Relaxed structures: P6/mmm SrAg5(11-21) on P63/mmc Ru(10-11)

2 cells of SrAg5(11-21) on 8 of Ru(10-11), with [1-100] along [10-1-2]; the film is strained by +0.6% and −1.4% in the plane and +0.5% along its normal. The learned potential PET-MAD placed the film on the substrate, for up to three pairs of terminations. DFT then relaxed up to 6 Å on each side of the interface, with the rest of the substrate held and the rest of the film rigid, and the same atoms of each slab alone.

The interface (50 Ag, 96 Ru and 10 Sr atoms), relaxed in r2SCAN+rVV10:
156
Lattice="0 9.7305 0 -10.7966 0 0 0 0 38.4" pbc="T T F"
Ru -8.099 4.692 7.677
Ru -5.4 4.692 7.677
Ru -2.7 4.692 7.677
Ru -0.001 4.692 7.677
Ru -9.448 9.557 7.677
Ru -6.749 9.557 7.677
Ru -4.05 9.557 7.677
Ru -1.351 9.557 7.677
Ru -9.447 2.472 7.962
Ru -6.748 2.472 7.962
Ru -4.049 2.472 7.962
Ru -1.35 2.472 7.962
Ru -8.098 7.337 7.962
Ru -5.398 7.337 7.962
Ru -2.699 7.337 7.962
Ru 0 7.337 7.962
Ru -8.1 0.918 9.633
Ru -5.4 0.918 9.633
Ru -2.701 0.918 9.633
Ru -0.002 0.918 9.633
Ru -9.449 5.783 9.633
Ru -6.75 5.783 9.633
Ru -4.051 5.783 9.633
Ru -1.352 5.783 9.633
Ru -8.098 3.544 9.938
Ru -5.399 3.544 9.938
Ru -2.7 3.544 9.938
Ru 0 3.544 9.938
Ru -9.447 8.409 9.938
Ru -6.748 8.409 9.938
Ru -4.049 8.409 9.938
Ru -1.35 8.409 9.938
Ru -9.448 2.057 11.687
Ru -6.749 2.057 11.687
Ru -4.049 2.057 11.687
Ru -1.35 2.057 11.687
Ru -8.098 6.922 11.687
Ru -5.399 6.922 11.687
Ru -2.7 6.922 11.687
Ru -0.001 6.922 11.687
Ru -9.448 4.677 12.024
Ru -6.748 4.677 12.024
Ru -4.049 4.677 12.024
Ru -1.35 4.677 12.024
Ru -8.098 9.542 12.024
Ru -5.399 9.542 12.024
Ru -2.7 9.542 12.024
Ru 0 9.542 12.024
Ru -8.098 3.192 13.704
Ru -5.399 3.193 13.707
Ru -2.702 3.193 13.712
Ru -0.001 3.191 13.72
Ru -9.448 8.058 13.704
Ru -6.75 8.055 13.717
Ru -4.048 8.057 13.711
Ru -1.35 8.058 13.712
Ru -9.453 0.948 14.068
Ru -6.752 0.949 14.065
Ru -4.051 0.944 14.064
Ru -1.354 0.948 14.076
Ru -8.096 5.813 14.066
Ru -5.395 5.811 14.076
Ru -2.697 5.812 14.065
Ru 0.001 5.809 14.067
Ru -9.439 4.332 15.77
Ru -6.745 4.338 15.784
Ru -4.048 4.333 15.798
Ru -1.35 4.332 15.794
Ru -8.111 9.199 15.788
Ru -5.403 9.198 15.771
Ru -2.702 9.208 15.79
Ru -0.003 9.196 15.789
Ru -8.118 2.098 16.107
Ru -5.392 2.09 16.111
Ru -2.704 2.114 16.132
Ru -9.432 6.958 16.108
Ru -6.745 6.982 16.149
Ru -4.048 6.97 16.127
Ru -1.359 6.963 16.121
Ru -0.004 2.11 16.153
Ru -6.775 0.537 17.743
Ru -10.763 5.395 17.732
Ru -9.477 0.555 17.775
Ru -4.053 0.561 17.762
Ru -1.357 0.556 17.776
Ru -8.078 5.415 17.774
Ru -5.396 5.428 17.786
Ru -2.707 5.414 17.767
Ru -6.765 3.178 18.033
Ru -9.424 3.234 18.136
Ru -4.093 3.219 18.119
Ru -1.405 3.243 18.121
Ru -10.77 8.042 18.067
Ru -8.125 8.098 18.105
Ru -5.334 8.124 18.104
Ru -2.682 8.085 18.101
Ag -8.267 1.55 20.049
Ag -1.161 5.95 20.019
Ag -6.581 6.852 20.042
Ag -5.568 0.886 20.14
Ag -2.908 1.481 20.052
Ag -9.291 6.404 20.075
Ag -3.878 6.466 20.091
Ag -0.15 2.047 20.159
Sr -6.305 3.967 20.694
Sr -0.918 8.888 20.719
Ag -2.723 3.989 21.017
Ag -8.04 8.827 21.214
Sr -10.102 4.07 22.433
Ag -4.411 2.238 22.541
Sr -4.702 8.722 22.483
Ag -9.806 0.85 22.578
Ag -7.108 1.409 22.591
Ag -1.722 1.694 22.582
Ag -4.516 5.548 22.648
Ag -7.291 6.423 22.624
Ag -1.894 6.355 22.607
Ag -9.926 7.228 22.647
Ag -6.454 3.933 23.88
Ag -1.059 8.856 23.886
Ag -3.046 0.718 24.988
Ag -5.745 1.529 24.988
Ag -0.347 1.529 24.988
Ag -8.444 2.34 24.988
Sr -3.046 3.961 24.988
Ag -8.444 5.583 24.988
Ag -5.745 6.394 24.988
Ag -0.347 6.394 24.988
Ag -3.046 7.205 24.988
Sr -8.444 8.827 24.988
Ag -10.385 3.961 26.189
Ag -4.987 8.826 26.189
Ag -6.958 0.698 27.375
Ag -9.669 1.506 27.386
Ag -4.272 1.553 27.383
Ag -1.559 2.364 27.375
Sr -6.978 3.963 27.396
Ag -1.56 5.564 27.375
Ag -9.67 6.418 27.383
Ag -4.271 6.372 27.386
Ag -6.958 7.229 27.375
Sr -1.579 8.828 27.396
Ag -3.495 3.962 28.615
Ag -8.893 8.827 28.615
Ag -0.095 0.68 29.794
Ag -8.184 1.529 29.777
Ag -2.781 1.532 29.776
Ag -5.494 2.381 29.791
Sr -10.771 3.961 29.754
Ag -5.493 5.546 29.794
Ag -8.18 6.397 29.776
Ag -2.785 6.395 29.777
Ag -0.096 7.246 29.791
Sr -5.373 8.826 29.754
Ag -7.556 3.963 30.724
Ag -2.158 8.828 30.724

The strained slab of P6/mmm SrAg5(11-21) alone (50 Ag and 10 Sr atoms), relaxed in r2SCAN+rVV10:
60
Lattice="0 9.7305 0 -10.7966 0 0 0 0 24" pbc="T T F"
Ag -6.006 0.605 6.715
Ag -0.608 2.432 6.714
Ag -0.609 5.469 6.714
Ag -6.006 7.297 6.715
Ag -3.373 1.418 6.795
Ag -8.771 1.618 6.796
Sr -6.154 3.951 6.797
Ag -8.771 6.283 6.796
Ag -3.372 6.484 6.796
Sr -0.754 8.816 6.796
Ag -2.616 3.95 7.921
Ag -8.015 8.816 7.921
Ag -7.239 1.507 9.12
Ag -1.84 1.528 9.12
Sr -9.95 3.95 9.137
Ag -7.239 6.393 9.12
Ag -1.84 6.372 9.12
Sr -4.551 8.816 9.137
Ag -9.938 0.671 9.162
Ag -4.54 2.363 9.161
Ag -4.54 5.537 9.162
Ag -9.938 7.229 9.162
Ag -6.532 3.95 10.329
Ag -1.134 8.815 10.329
Ag -3.066 0.706 11.539
Ag -5.765 1.517 11.539
Ag -0.367 1.517 11.539
Ag -8.464 2.328 11.539
Sr -3.066 3.949 11.539
Ag -8.464 5.571 11.539
Ag -5.765 6.382 11.539
Ag -0.367 6.382 11.539
Ag -3.066 7.193 11.539
Sr -8.464 8.815 11.539
Ag -10.405 3.949 12.741
Ag -5.006 8.814 12.741
Ag -6.978 0.686 13.927
Ag -9.689 1.494 13.937
Ag -4.292 1.541 13.934
Ag -1.579 2.352 13.926
Sr -6.998 3.951 13.947
Ag -1.58 5.552 13.927
Ag -9.69 6.406 13.934
Ag -4.291 6.36 13.937
Ag -6.978 7.217 13.926
Sr -1.599 8.816 13.947
Ag -3.515 3.95 15.167
Ag -8.913 8.815 15.167
Ag -0.115 0.668 16.346
Ag -8.204 1.517 16.328
Ag -2.801 1.52 16.328
Ag -5.514 2.369 16.343
Sr -10.791 3.949 16.306
Ag -5.513 5.534 16.346
Ag -8.2 6.386 16.328
Ag -2.805 6.383 16.328
Ag -0.116 7.234 16.343
Sr -5.393 8.814 16.306
Ag -7.576 3.951 17.276
Ag -2.178 8.816 17.276

The interface (50 Ag, 96 Ru and 10 Sr atoms), relaxed in r2SCAN+rVV10:
156
Lattice="0 9.7305 0 -10.7966 0 0 0 0 35.84" pbc="T T F"
Ru -8.099 4.692 6.694
Ru -5.4 4.692 6.694
Ru -2.7 4.692 6.694
Ru -0.001 4.692 6.694
Ru -9.448 9.557 6.694
Ru -6.749 9.557 6.694
Ru -4.05 9.557 6.694
Ru -1.351 9.557 6.694
Ru -9.447 2.472 6.979
Ru -6.748 2.472 6.979
Ru -4.049 2.472 6.979
Ru -1.35 2.472 6.979
Ru -8.098 7.337 6.979
Ru -5.398 7.337 6.979
Ru -2.699 7.337 6.979
Ru 0 7.337 6.979
Ru -8.1 0.918 8.65
Ru -5.4 0.918 8.65
Ru -2.701 0.918 8.65
Ru -0.002 0.918 8.65
Ru -9.449 5.783 8.65
Ru -6.75 5.783 8.65
Ru -4.051 5.783 8.65
Ru -1.352 5.783 8.65
Ru -8.098 3.544 8.954
Ru -5.399 3.544 8.954
Ru -2.7 3.544 8.954
Ru 0 3.544 8.954
Ru -9.447 8.409 8.954
Ru -6.748 8.409 8.954
Ru -4.049 8.409 8.954
Ru -1.35 8.409 8.954
Ru -9.448 2.057 10.704
Ru -6.749 2.057 10.704
Ru -4.049 2.057 10.704
Ru -1.35 2.057 10.704
Ru -8.098 6.922 10.704
Ru -5.399 6.922 10.704
Ru -2.7 6.922 10.704
Ru -0.001 6.922 10.704
Ru -9.448 4.677 11.04
Ru -6.748 4.677 11.04
Ru -4.049 4.677 11.04
Ru -1.35 4.677 11.04
Ru -8.098 9.542 11.04
Ru -5.399 9.542 11.04
Ru -2.7 9.542 11.04
Ru 0 9.542 11.04
Ru -8.102 3.189 12.74
Ru -5.399 3.19 12.731
Ru -2.704 3.191 12.73
Ru -0.004 3.192 12.735
Ru -9.447 8.056 12.729
Ru -6.75 8.054 12.725
Ru -4.047 8.052 12.73
Ru -1.345 8.056 12.734
Ru -9.455 0.948 13.084
Ru -4.051 0.943 13.076
Ru -1.354 0.949 13.082
Ru -6.754 0.953 13.075
Ru -10.795 5.814 13.072
Ru -8.1 5.805 13.082
Ru -5.395 5.809 13.077
Ru -2.696 5.808 13.079
Ru -9.454 4.342 14.812
Ru -6.76 4.346 14.805
Ru -4.053 4.328 14.818
Ru -1.35 4.34 14.803
Ru -8.096 9.22 14.794
Ru -5.39 9.214 14.775
Ru -2.702 9.219 14.804
Ru -0.002 9.207 14.822
Ru -5.423 2.1 15.139
Ru -2.704 2.087 15.146
Ru -4.038 6.948 15.147
Ru -9.428 6.96 15.133
Ru -6.722 6.966 15.127
Ru -1.344 6.963 15.139
Ru -8.128 2.089 15.174
Ru -0.013 2.097 15.155
Ru -1.363 0.542 16.809
Ru -9.456 0.556 16.826
Ru -6.736 0.571 16.794
Ru -4.067 0.578 16.76
Ru -8.112 5.436 16.769
Ru -5.385 5.424 16.805
Ru -2.701 5.421 16.785
Ru -0.01 5.442 16.784
Ru -8.074 8.088 17.043
Ru -9.489 3.236 17.14
Ru -6.775 3.221 17.09
Ru -4.112 3.193 17.112
Ru -1.407 3.238 17.097
Ru -10.752 8.031 17.084
Ru -5.34 8.091 17.057
Ru -2.669 8.096 17.096
Ag -6.661 6.64 18.933
Ag -0.366 1.695 19.063
Ag -3.165 0.3 19.294
Ag -5.646 4.129 19.433
Ag -0.413 4.431 19.38
Ag -8.521 4.788 19.423
Ag -5.891 9.231 19.449
Ag -8.78 8.387 19.543
Ag -0.759 8.801 19.508
Sr -8.152 1.709 19.582
Ag -2.902 3.293 19.551
Sr -3.406 6.579 19.633
Ag -5.005 1.777 20.786
Ag -10.413 6.596 20.822
Ag -6.987 3.448 21.941
Ag -9.744 4.102 21.874
Ag -4.302 4.183 21.925
Ag -1.621 4.95 21.914
Ag -4.312 9.041 21.868
Ag -9.812 9.114 21.938
Ag -6.997 0.07 21.991
Sr -1.72 1.683 22.027
Sr -7.211 6.621 22.018
Ag -1.652 8.16 21.999
Ag -8.956 1.75 23.158
Ag -3.622 6.6 23.168
Ag -0.173 0.119 24.346
Sr -5.571 1.741 24.346
Ag -0.173 3.362 24.346
Ag -8.27 4.173 24.346
Ag -2.872 4.173 24.346
Ag -5.571 4.984 24.346
Sr -0.173 6.606 24.346
Ag -5.571 8.228 24.346
Ag -8.27 9.039 24.346
Ag -2.872 9.039 24.346
Ag -2.112 1.74 25.553
Ag -7.511 6.606 25.553
Ag -4.1 0.144 26.72
Sr -9.485 1.741 26.725
Ag -4.1 3.342 26.719
Ag -9.498 5.009 26.72
Sr -4.086 6.606 26.725
Ag -9.498 8.207 26.719
Ag -6.802 4.163 26.766
Ag -1.403 4.187 26.764
Ag -1.404 9.028 26.766
Ag -6.801 9.052 26.764
Ag -6 1.742 27.998
Ag -0.601 6.607 27.998
Sr -2.493 1.744 29.054
Ag -10.663 4.064 29.094
Ag -5.27 4.29 29.093
Sr -7.891 6.609 29.054
Ag -5.265 8.929 29.094
Ag -10.668 9.155 29.093
Ag -8.035 0.245 29.153
Ag -8.034 3.246 29.154
Ag -2.637 5.11 29.153
Ag -2.635 8.111 29.154

The strained slab of P6/mmm SrAg5(11-21) alone (50 Ag and 10 Sr atoms), relaxed in r2SCAN+rVV10:
60
Lattice="0 9.7305 0 -10.7966 0 0 0 0 24" pbc="T T F"
Ag -1.081 1.723 6.716
Ag -6.479 6.589 6.715
Ag -3.145 0.146 7.645
Ag -3.145 3.302 7.644
Ag -8.543 5.011 7.644
Ag -8.544 8.165 7.643
Sr -8.64 1.723 7.652
Ag -0.451 4.141 7.7
Ag -5.85 4.171 7.7
Sr -3.242 6.589 7.653
Ag -5.851 9.007 7.7
Ag -0.451 9.036 7.7
Ag -5.122 1.723 8.849
Ag -10.521 6.588 8.85
Sr -1.633 1.724 10.008
Sr -7.032 6.589 10.008
Ag -7.068 0.137 10.082
Ag -7.069 3.309 10.081
Ag -4.357 4.131 10.07
Ag -9.755 4.18 10.071
Ag -1.67 5.001 10.081
Ag -1.67 8.176 10.082
Ag -9.754 8.996 10.07
Ag -4.357 9.045 10.071
Ag -9.049 1.722 11.25
Ag -3.65 6.588 11.25
Ag -0.191 0.1 12.468
Sr -5.59 1.722 12.468
Ag -0.191 3.344 12.468
Ag -8.289 4.155 12.468
Ag -2.891 4.155 12.468
Ag -5.59 4.966 12.468
Sr -0.191 6.587 12.468
Ag -5.59 8.209 12.468
Ag -8.289 9.02 12.468
Ag -2.891 9.02 12.468
Ag -2.131 1.722 13.676
Ag -7.529 6.587 13.676
Ag -4.118 0.125 14.843
Sr -9.503 1.722 14.848
Ag -4.119 3.323 14.842
Ag -9.517 4.991 14.843
Sr -4.105 6.588 14.848
Ag -9.517 8.188 14.842
Ag -6.821 4.144 14.889
Ag -1.421 4.168 14.887
Ag -6.82 9.034 14.887
Ag -1.423 9.009 14.889
Ag -6.018 1.724 16.121
Ag -0.62 6.589 16.121
Sr -2.512 1.725 17.177
Ag -10.682 4.045 17.217
Ag -5.289 4.271 17.216
Sr -7.91 6.59 17.177
Ag -5.284 8.911 17.217
Ag -10.687 9.136 17.216
Ag -8.054 0.226 17.276
Ag -8.052 3.227 17.277
Ag -2.656 5.092 17.276
Ag -2.654 8.092 17.277
